Relaxed structures: P63/mmc WS2(0001) on P63/mmc CuAlO2(10-10)

7 cells of WS2(0001) on 2 of CuAlO2(10-10), with [1-100] along [1-210]; the film is strained by +3.3% and +1.9% in the plane and −0.8% along its normal. The learned potential PET-MAD placed the film on the substrate, for up to three pairs of terminations. DFT then relaxed up to 6 Å on each side of the interface, with the rest of the substrate held and the rest of the film rigid, and the same atoms of each slab alone.

The interface (32 Al, 32 Cu, 64 O, 56 S and 28 W atoms), relaxed in r2SCAN+rVV10:
212
Lattice="-5.667 0 0 -2.8335 -11.297 0 0 0 56" pbc="T T F"
Cu -5.667 -8.478 6.539
Cu -2.833 -8.478 6.539
O -5.667 -10.336 6.568
O -2.834 -10.336 6.568
O -5.669 -6.619 6.569
O -2.836 -6.619 6.569
Al -7.084 -11.094 7.387
Al -4.251 -11.094 7.387
Al -7.085 -5.86 7.386
Al -4.252 -5.86 7.386
O -5.669 -4.701 8.096
O -2.836 -4.701 8.096
O -5.668 -0.954 8.098
O -2.834 -0.954 8.098
Cu -5.669 -2.828 8.196
Cu -2.836 -2.828 8.196
O -7.083 -10.332 9.074
O -4.25 -10.332 9.074
Cu -7.085 -8.475 9.072
Cu -4.251 -8.475 9.072
O -7.085 -6.618 9.074
O -4.251 -6.618 9.074
Al -5.668 -5.627 9.832
Al -2.835 -5.627 9.832
Al -5.667 -0.024 9.833
Al -2.834 -0.024 9.833
O -4.251 -4.673 10.645
O -1.417 -4.673 10.645
Cu -4.249 -2.825 10.637
Cu -1.416 -2.825 10.637
O -4.25 -0.978 10.646
O -1.417 -0.978 10.646
O -5.667 -10.341 11.478
O -2.833 -10.341 11.478
Cu -5.667 -8.473 11.475
Cu -2.833 -8.473 11.475
O -5.668 -6.606 11.477
O -2.834 -6.606 11.477
Al -4.25 -5.649 12.295
Al -1.417 -5.649 12.295
Al -4.25 0 12.295
Al -1.417 0 12.295
O -5.667 -4.686 13.113
O -2.833 -4.686 13.113
Cu -5.667 -2.824 13.113
Cu -2.833 -2.824 13.113
O -5.667 -0.963 13.113
O -2.833 -0.963 13.113
O -7.084 -10.334 13.931
O -4.25 -10.334 13.931
Cu -7.084 -8.473 13.931
Cu -4.25 -8.473 13.931
O -7.084 -6.611 13.931
O -4.25 -6.611 13.931
Al -5.667 -5.649 14.749
Al -2.833 -5.649 14.749
Al -2.834 0 14.749
Al 0 0 14.749
O -4.25 -4.686 15.567
O -1.417 -4.686 15.567
Cu -4.25 -2.824 15.567
Cu -1.417 -2.824 15.567
O -4.25 -0.963 15.567
O -1.417 -0.963 15.567
O -5.667 -10.334 16.385
O -2.833 -10.334 16.385
Cu -5.667 -8.473 16.385
Cu -2.833 -8.473 16.385
O -5.667 -6.611 16.385
O -2.833 -6.611 16.385
Al -4.25 -5.649 17.203
Al -1.417 -5.649 17.203
Al -4.25 0 17.203
Al -1.417 0 17.203
O -5.667 -4.686 18.021
O -2.833 -4.686 18.021
Cu -5.667 -2.824 18.021
Cu -2.833 -2.824 18.021
O -5.667 -0.963 18.021
O -2.833 -0.963 18.021
O -7.084 -10.334 18.839
O -4.25 -10.334 18.839
Cu -7.084 -8.473 18.839
Cu -4.25 -8.473 18.839
O -7.084 -6.611 18.839
O -4.25 -6.611 18.839
Al -5.667 -5.649 19.657
Al -2.833 -5.649 19.657
Al -2.834 0 19.657
Al 0 0 19.657
O -4.25 -4.693 20.474
O -1.416 -4.693 20.474
Cu -4.249 -2.824 20.477
Cu -1.416 -2.824 20.477
O -4.25 -0.955 20.474
O -1.416 -0.955 20.474
O -5.665 -10.32 21.304
O -2.832 -10.32 21.304
Cu -5.666 -8.472 21.307
Cu -2.832 -8.473 21.307
O -5.666 -6.625 21.305
O -2.832 -6.625 21.304
Al -7.081 -11.272 22.115
Al -4.249 -11.272 22.116
Al -7.082 -5.673 22.116
Al -4.248 -5.673 22.116
O -5.665 -4.682 22.875
O -2.831 -4.683 22.877
Cu -5.665 -2.824 22.88
Cu -2.832 -2.824 22.878
O -5.665 -0.965 22.875
O -2.832 -0.964 22.877
Cu -7.082 -8.472 23.748
Cu -4.248 -8.472 23.748
O -7.081 -10.34 23.842
O -4.247 -10.339 23.842
O -7.081 -6.605 23.843
O -4.248 -6.604 23.843
Al -5.663 -5.453 24.548
Al -5.663 -0.195 24.548
Al -2.83 -5.458 24.553
Al -2.83 -0.189 24.553
O -4.245 -4.683 25.354
O -1.414 -4.683 25.352
Cu -4.246 -2.823 25.387
Cu -1.416 -2.824 25.401
O -4.245 -0.964 25.354
O -1.414 -0.965 25.351
S -5.658 -10.856 28.007
S -2.821 -9.248 27.988
S -5.655 -7.61 27.989
S -2.825 -6.005 28.01
S -5.661 -4.375 28.044
S -2.825 -2.783 28.024
S -5.661 -1.186 28.044
W -7.543 -10.853 29.548
W -4.709 -9.234 29.529
W -7.542 -7.625 29.531
W -4.71 -6.006 29.549
W -1.876 -4.396 29.562
W -4.708 -2.781 29.583
W -1.877 -1.167 29.561
S -5.657 -10.837 31.08
S -2.827 -9.233 31.067
S -5.66 -7.627 31.067
S -2.824 -6.022 31.081
S -5.659 -4.405 31.106
S -2.817 -2.781 31.104
S -5.66 -1.157 31.105
S -3.79 -10.851 34.219
S -6.624 -9.237 34.219
S -3.79 -7.623 34.219
S -6.624 -6.009 34.219
S -3.79 -4.395 34.219
S -0.957 -2.781 34.219
S -3.79 -1.167 34.219
W -7.57 -10.852 35.759
W -4.737 -9.238 35.759
W -7.57 -7.624 35.759
W -4.737 -6.01 35.759
W -1.903 -4.396 35.759
W -4.737 -2.782 35.759
W -1.903 -1.168 35.759
S -3.791 -10.851 37.3
S -6.625 -9.237 37.3
S -3.791 -7.623 37.3
S -6.625 -6.01 37.3
S -3.791 -4.396 37.3
S -0.958 -2.782 37.3
S -3.791 -1.168 37.3
S -7.573 -10.854 40.381
S -4.739 -9.24 40.381
S -7.573 -7.626 40.381
S -4.739 -6.012 40.381
S -1.905 -4.398 40.381
S -4.739 -2.784 40.381
S -1.906 -1.17 40.381
W -3.792 -10.852 41.921
W -6.626 -9.239 41.921
W -3.792 -7.625 41.921
W -6.626 -6.011 41.921
W -3.792 -4.397 41.921
W -0.959 -2.783 41.921
W -3.792 -1.169 41.921
S -7.573 -10.854 43.46
S -4.739 -9.24 43.46
S -7.573 -7.626 43.46
S -4.739 -6.012 43.46
S -1.905 -4.398 43.46
S -4.739 -2.785 43.46
S -1.905 -1.171 43.46
S -3.788 -10.848 46.516
S -6.621 -9.234 46.516
S -3.788 -7.62 46.516
S -6.621 -6.006 46.516
S -3.788 -4.392 46.516
S -0.954 -2.778 46.516
S -3.788 -1.165 46.516
W -7.569 -10.851 48.057
W -4.735 -9.237 48.057
W -7.569 -7.623 48.057
W -4.735 -6.009 48.057
W -1.902 -4.395 48.057
W -4.735 -2.781 48.057
W -1.902 -1.167 48.057
S -3.788 -10.85 49.599
S -6.622 -9.236 49.599
S -3.788 -7.622 49.599
S -6.622 -6.008 49.599
S -3.788 -4.394 49.599
S -0.955 -2.781 49.599
S -3.788 -1.167 49.599

The strained slab of P63/mmc WS2(0001) alone (56 S and 28 W atoms), relaxed in r2SCAN+rVV10:
84
Lattice="-5.667 0 0 -2.8335 -11.297 0 0 0 34.56" pbc="T T F"
S -5.636 -10.848 6.512
S -2.802 -9.234 6.512
S -5.636 -7.62 6.512
S -2.802 -6.006 6.512
S -5.636 -4.392 6.512
S -2.802 -2.778 6.512
S -5.636 -1.165 6.512
W -7.521 -10.848 8.048
W -4.687 -9.234 8.049
W -7.521 -7.62 8.048
W -4.687 -6.006 8.049
W -1.854 -4.392 8.048
W -4.687 -2.778 8.048
W -1.854 -1.165 8.049
S -5.635 -10.848 9.582
S -2.802 -9.234 9.582
S -5.635 -7.62 9.582
S -2.801 -6.006 9.582
S -5.635 -4.392 9.582
S -2.801 -2.779 9.582
S -5.635 -1.165 9.582
S -3.75 -10.845 12.619
S -6.584 -9.231 12.619
S -3.75 -7.617 12.619
S -6.584 -6.003 12.619
S -3.75 -4.389 12.619
S -0.917 -2.775 12.619
S -3.75 -1.161 12.619
W -7.53 -10.846 14.16
W -4.697 -9.232 14.16
W -7.53 -7.618 14.16
W -4.697 -6.004 14.16
W -1.863 -4.39 14.16
W -4.697 -2.776 14.16
W -1.863 -1.162 14.16
S -3.751 -10.845 15.7
S -6.585 -9.231 15.7
S -3.751 -7.618 15.7
S -6.585 -6.004 15.7
S -3.751 -4.39 15.7
S -0.918 -2.776 15.7
S -3.751 -1.162 15.7
S -7.533 -10.848 18.782
S -4.699 -9.234 18.782
S -7.533 -7.62 18.782
S -4.699 -6.006 18.782
S -1.866 -4.392 18.782
S -4.699 -2.778 18.782
S -1.866 -1.164 18.782
W -3.753 -10.847 20.321
W -6.586 -9.233 20.321
W -3.753 -7.619 20.321
W -6.586 -6.005 20.321
W -3.753 -4.391 20.321
W -0.919 -2.777 20.321
W -3.753 -1.163 20.321
S -7.533 -10.848 21.86
S -4.699 -9.234 21.86
S -7.533 -7.62 21.86
S -4.699 -6.006 21.86
S -1.866 -4.392 21.86
S -4.699 -2.779 21.86
S -1.866 -1.165 21.86
S -3.748 -10.842 24.917
S -6.582 -9.228 24.917
S -3.748 -7.614 24.917
S -6.582 -6 24.917
S -3.748 -4.386 24.917
S -0.915 -2.772 24.917
S -3.748 -1.159 24.917
W -7.529 -10.845 26.457
W -4.696 -9.231 26.457
W -7.529 -7.617 26.457
W -4.696 -6.003 26.457
W -1.862 -4.389 26.457
W -4.696 -2.775 26.457
W -1.862 -1.161 26.457
S -3.748 -10.844 27.999
S -6.582 -9.23 27.999
S -3.748 -7.616 27.999
S -6.582 -6.002 27.999
S -3.748 -4.388 27.999
S -0.915 -2.775 27.999
S -3.748 -1.161 27.999
